Relaxed crystal structures

CuZn2AlS4 (Pmn21), relaxed in r2SCAN:
{"group": "Pmn2_1", "cell": {"a": 7.533, "b": 6.506, "c": 6.199}, "sites": [["Zn", "4b", 0.2493, 0.1677, 0], ["Cu", "2a", 0, 0.3399, 0.5024], ["Al", "2a", 0, 0.6696, 0.9974], ["S", "2a", 0, 0.3431, 0.8724], ["S", "2a", 0, 0.6692, 0.3631], ["S", "4b", 0.2483, 0.8281, 0.8773]]}

LiCuAl2S4 (Pmn21), relaxed in r2SCAN:
{"group": "Pmn2_1", "cell": {"a": 7.376, "b": 6.643, "c": 6.198}, "sites": [["Al", "4b", 0.2512, 0.1596, 0], ["Cu", "2a", 0, 0.3281, 0.5093], ["Li", "2a", 0, 0.665, 1.0032], ["S", "2a", 0, 0.3227, 0.8791], ["S", "2a", 0, 0.6629, 0.3936], ["S", "4b", 0.2556, 0.8446, 0.8657]]}

CuMg2BS4 (Pmn21), relaxed in r2SCAN:
{"group": "Pmn2_1", "cell": {"a": 7.396, "b": 6.435, "c": 6.108}, "sites": [["Mg", "4b", 0.2467, 0.1859, 0], ["Cu", "2a", 0, 0.3474, 0.4944], ["B", "2a", 0, 0.6749, 0.995], ["S", "2a", 0, 0.3984, 0.8696], ["S", "2a", 0, 0.6622, 0.3124], ["S", "4b", 0.2206, 0.8175, 0.8986]]}

NaCuAl2S4 (Pmn21), relaxed in r2SCAN:
{"group": "Pmn2_1", "cell": {"a": 7.446, "b": 6.948, "c": 6.336}, "sites": [["Al", "4b", 0.2526, 0.1545, 0], ["Cu", "2a", 0, 0.3221, 0.5054], ["Na", "2a", 0, 0.6533, 0.0051], ["S", "2a", 0, 0.2952, 0.8685], ["S", "2a", 0, 0.6578, 0.4296], ["S", "4b", 0.2704, 0.8596, 0.8558]]}

CuBe2AlS4 (Pc), relaxed in r2SCAN:
{"group": "Pn", "cell": {"a": 7.159, "b": 6.173, "c": 5.906, "beta": 89.92}, "sites": [["Be", "2a", 0.25, 0.1754, 0], ["Cu", "2a", 0.7492, 0.1639, 0.0089], ["Be", "2a", -0.0005, 0.3321, 0.5008], ["Al", "2a", 0, 0.6634, 0.0004], ["S", "2a", 0.0122, 0.3236, 0.8609], ["S", "2a", 0.9875, 0.6562, 0.3847], ["S", "2a", 0.2605, 0.8473, 0.8928], ["S", "2a", 0.7385, 0.8183, 0.8604]]}
